Relaxed crystal structures

Mg2FeReO6 (R3), relaxed in r2SCAN+U:
{"group": "R3", "cell": {"a": 5.107, "c": 13.801}, "sites": [["Mg", "3a", 0, 0, 0.287], ["Mg", "3a", 0, 0, 0.7832], ["Re", "3a", 0, 0, -0.0113], ["Fe", "3a", 0, 0, 0.4963], ["O", "9b", 0.0361, 0.3416, 0.0593], ["O", "9b", 0.6391, 0.9565, 0.5621]]}

Co2FeOsO6 (R3), relaxed in r2SCAN+U:
{"group": "R3", "cell": {"a": 5.127, "c": 13.701}, "sites": [["Co", "3a", 0, 0, 0.286], ["Co", "3a", 0, 0, 0.7849], ["Os", "3a", 0, 0, -0.0072], ["Fe", "3a", 0, 0, 0.4998], ["O", "9b", 0.0363, 0.3418, 0.0639], ["O", "9b", 0.6442, 0.9576, 0.5662]]}

Mn2FeOsO6 (R3), relaxed in r2SCAN+U:
{"group": "R3", "cell": {"a": 5.231, "c": 13.723}, "sites": [["Mn", "3a", 0, 0, 0.284], ["Mn", "3a", 0, 0, 0.7834], ["Os", "3a", 0, 0, -0.0018], ["Fe", "3a", 0, 0, 0.5055], ["O", "9b", 0.0461, 0.3385, 0.0702], ["O", "9b", 0.6455, 0.9454, 0.572]]}

Mn2FeOsO6 (R3), relaxed in r2SCAN+U:
{"group": "R3", "cell": {"a": 5.181, "c": 14.155}, "sites": [["Mn", "3a", 0, 0, 0.36], ["Mn", "3a", 0, 0, 0.6388], ["Os", "3a", 0, 0, 0.1525], ["Fe", "3a", 0, 0, 0.8483], ["O", "9b", 0.3054, 0.01, 0.2419], ["O", "9b", 0.678, 0.9744, 0.7506]]}

Mn2FeRuO6 (R3), relaxed in r2SCAN+U:
{"group": "R3", "cell": {"a": 5.146, "c": 14.034}, "sites": [["Mn", "3a", 0, 0, 0.36], ["Mn", "3a", 0, 0, 0.6423], ["Ru", "3a", 0, 0, 0.1531], ["Fe", "3a", 0, 0, 0.8521], ["O", "9b", 0.3042, 0.0079, 0.2451], ["O", "9b", 0.6799, 0.9772, 0.7521]]}

Mn2FeRuO6 (R-3), relaxed in r2SCAN+U:
{"group": "R-3", "cell": {"a": 5.144, "c": 28.105}, "sites": [["Mn", "6c", 0, 0, 0.1806], ["Mn", "6c", 0, 0, 0.3216], ["Ru", "6c", 0, 0, 0.0764], ["Fe", "6c", 0, 0, 0.4253], ["O", "18f", 0.6952, 0.9877, 0.1224], ["O", "18f", 0.3197, 0.0185, 0.3759]]}

Mn2FeRuO6 (Ibca), relaxed in r2SCAN+U:
{"group": "Ibca", "cell": {"a": 9.51, "b": 9.616, "c": 9.483}, "sites": [["Ru", "8a", 0, 0, 0], ["Fe", "8c", 0.2867, 0, 0.25], ["Mn", "8d", 0.25, 0.2774, 0], ["Mn", "8e", 0, 0.25, 0.2786], ["O", "16f", 0.1333, 0.1334, 0.9055], ["O", "16f", 0.9165, 0.1327, 0.1353], ["O", "16f", 0.1418, 0.9112, 0.1331]]}

Mn2FeRuO6 (R3), relaxed in r2SCAN+U:
{"group": "R3", "cell": {"a": 5.191, "c": 13.798}, "sites": [["Mn", "3a", 0, 0, 0], ["Mn", "3a", 0, 0, 0.214], ["Fe", "3a", 0, 0, 0.5025], ["Ru", "3a", 0, 0, 0.7083], ["O", "9b", 0.0175, 0.3367, 0.7782], ["O", "9b", 0.0543, 0.6781, 0.2784]]}
